Relaxed surfaces of ScInAg2 (Fm-3m)

Miller indices refer to the conventional cell with roughly a = 6.7 Å. A slab's termination, or an adsorbate's site, needn't be the most stable one. Unless it was free, the lattice is the bulk crystal's, which may come from another functional.

A (110) slab (8 Ag, 4 In and 4 Sc atoms), relaxed in RPBE:
16
Lattice="4.8678 0 0 0 6.8842 0 0 0 22.2018" pbc="T T F"
Ag 2.434 1.653 7.179
Ag 2.434 5.231 7.179
In 0 3.442 7.491
Sc 0 0 7.658
Sc 2.434 3.442 9.588
In 2.434 0 9.76
Ag 0 1.719 10.072
Ag 0 5.165 10.072
Ag 2.434 1.723 12.13
Ag 2.434 5.161 12.13
In 0 3.442 12.442
Sc 0 0 12.613
Sc 2.434 3.442 14.544
In 2.434 0 14.711
Ag 0 1.789 15.023
Ag 0 5.095 15.023

A (110) slab with H added as an adsorbate (16 Ag, 1 H, 8 In and 8 Sc atoms), relaxed in RPBE with the first 16 atoms held:
33
Lattice="4.8678 6.8842 0 -4.8678 6.8842 0 0 0 22.2018" pbc="T T F"
Ag -2.434 5.231 5.929
Ag 2.434 5.231 5.929
Ag -2.434 8.537 5.929
Ag 2.434 8.537 5.929
In 0 3.442 6.241
In 0 10.326 6.241
Sc 0 0 6.408
Sc 0 6.884 6.408
Sc -2.434 3.442 8.338
Sc 2.434 3.442 8.338
In -2.434 6.884 8.51
In 2.434 6.884 8.51
Ag 0 1.719 8.822
Ag 0 5.165 8.822
Ag 0 8.603 8.822
Ag 0 12.049 8.822
Ag -2.474 5.141 10.905
Ag 2.474 5.141 10.905
Ag -2.395 8.626 10.898
Ag 2.395 8.626 10.898
In 0 3.444 11.122
In 0 10.326 11.203
Sc 0 6.849 11.344
Sc 0 0.044 11.35
Sc -2.14 3.424 13.353
Sc 2.14 3.424 13.353
In -2.43 6.883 13.442
In 2.43 6.883 13.442
Ag 0 8.778 13.705
Ag 0 11.867 13.7
Ag 0 5.448 13.944
Ag 0 1.397 13.979
H 0 3.432 14.395

A (110) slab with H added as an adsorbate (16 Ag, 1 H, 8 In and 8 Sc atoms), relaxed in RPBE with the first 16 atoms held:
33
Lattice="4.8678 6.8842 0 -4.8678 6.8842 0 0 0 22.2018" pbc="T T F"
Ag -2.434 5.231 5.929
Ag 2.434 5.231 5.929
Ag -2.434 8.537 5.929
Ag 2.434 8.537 5.929
In 0 3.442 6.241
In 0 10.326 6.241
Sc 0 0 6.408
Sc 0 6.884 6.408
Sc -2.434 3.442 8.338
Sc 2.434 3.442 8.338
In -2.434 6.884 8.51
In 2.434 6.884 8.51
Ag 0 1.719 8.822
Ag 0 5.165 8.822
Ag 0 8.603 8.822
Ag 0 12.049 8.822
Ag -2.434 5.108 10.847
Ag 2.434 8.661 10.847
Ag 2.434 5.114 10.889
Ag -2.434 8.654 10.889
In 0.014 3.442 11.237
In -0.014 10.326 11.237
Sc 0 0 11.296
Sc 0 6.884 11.296
Sc -2.434 3.442 13.287
In -2.434 6.84 13.398
In 2.434 6.928 13.398
Sc 2.434 3.442 13.493
Ag -0.007 1.671 13.706
Ag -0.007 5.213 13.706
Ag 0.007 8.555 13.706
Ag 0.007 12.097 13.706
H 2.434 3.442 15.339

A (110) slab with CO added as an adsorbate (16 Ag, 1 C, 8 In, 1 O and 8 Sc atoms), relaxed in RPBE with the first 16 atoms held:
34
Lattice="4.8678 6.8842 0 -4.8678 6.8842 0 0 0 22.2018" pbc="T T F"
Ag -2.434 5.231 5.929
Ag 2.434 5.231 5.929
Ag -2.434 8.537 5.929
Ag 2.434 8.537 5.929
In 0 3.442 6.241
In 0 10.326 6.241
Sc 0 0 6.408
Sc 0 6.884 6.408
Sc -2.434 3.442 8.338
Sc 2.434 3.442 8.338
In -2.434 6.884 8.51
In 2.434 6.884 8.51
Ag 0 1.719 8.822
Ag 0 5.165 8.822
Ag 0 8.603 8.822
Ag 0 12.049 8.822
Ag -2.444 5.093 10.929
Ag 2.475 5.088 10.93
Ag -2.393 8.68 10.93
Ag 2.423 8.675 10.929
In 0.043 3.442 11.095
In 0.026 10.326 11.171
Sc 0.004 0.047 11.318
Sc 0.004 6.838 11.318
In -2.479 6.897 13.322
In 2.389 6.872 13.322
Sc -1.827 3.442 13.515
Sc 1.967 3.442 13.61
Ag -0.001 8.807 13.63
Ag -0.001 11.846 13.63
Ag -0.077 1.078 14.088
Ag -0.077 5.807 14.088
C -0.072 3.442 14.699
O 1.018 3.442 15.416

A (110) slab with CO added as an adsorbate (16 Ag, 1 C, 8 In, 1 O and 8 Sc atoms), relaxed in RPBE with the first 16 atoms held:
34
Lattice="4.8678 6.8842 0 -4.8678 6.8842 0 0 0 22.2018" pbc="T T F"
Ag -2.434 5.231 5.929
Ag 2.434 5.231 5.929
Ag -2.434 8.537 5.929
Ag 2.434 8.537 5.929
In 0 3.442 6.241
In 0 10.326 6.241
Sc 0 0 6.408
Sc 0 6.884 6.408
Sc -2.434 3.442 8.338
Sc 2.434 3.442 8.338
In -2.434 6.884 8.51
In 2.434 6.884 8.51
Ag 0 1.719 8.822
Ag 0 5.165 8.822
Ag 0 8.603 8.822
Ag 0 12.049 8.822
Ag -2.434 5.134 10.864
Ag 2.434 5.169 10.877
Ag -2.434 8.6 10.877
Ag 2.434 8.634 10.864
In 0.007 3.442 11.207
In -0.007 10.326 11.207
Sc 0 0 11.355
Sc 0 6.884 11.355
Sc -2.434 3.442 13.299
Sc 2.434 3.442 13.308
In -2.434 6.864 13.455
In 2.434 6.905 13.455
Ag -0.01 1.732 13.771
Ag -0.01 5.152 13.771
Ag 0.01 8.616 13.771
Ag 0.01 12.036 13.771
C 2.434 3.442 15.574
O 2.434 3.442 16.732

A (110) slab (16 Ag, 8 In and 8 Sc atoms), relaxed in RPBE with the first 16 atoms held:
32
Lattice="4.8678 6.8842 0 -4.8678 6.8842 0 0 0 22.2018" pbc="T T F"
Ag -2.434 5.231 5.929
Ag 2.434 5.231 5.929
Ag -2.434 8.537 5.929
Ag 2.434 8.537 5.929
In 0 3.442 6.241
In 0 10.326 6.241
Sc 0 0 6.408
Sc 0 6.884 6.408
Sc -2.434 3.442 8.338
Sc 2.434 3.442 8.338
In -2.434 6.884 8.51
In 2.434 6.884 8.51
Ag 0 1.719 8.822
Ag 0 5.165 8.822
Ag 0 8.603 8.822
Ag 0 12.049 8.822
Ag -2.434 5.149 10.884
Ag 2.435 5.149 10.884
Ag -2.433 8.619 10.884
Ag 2.434 8.62 10.884
In -0.001 3.442 11.202
In 0 10.326 11.199
Sc 0 0.001 11.344
Sc 0 6.884 11.344
Sc -2.434 3.442 13.314
Sc 2.432 3.442 13.314
In -2.434 6.884 13.469
In 2.434 6.884 13.469
Ag -0.001 1.764 13.763
Ag -0.001 5.12 13.763
Ag -0.001 8.654 13.761
Ag -0.001 11.999 13.761
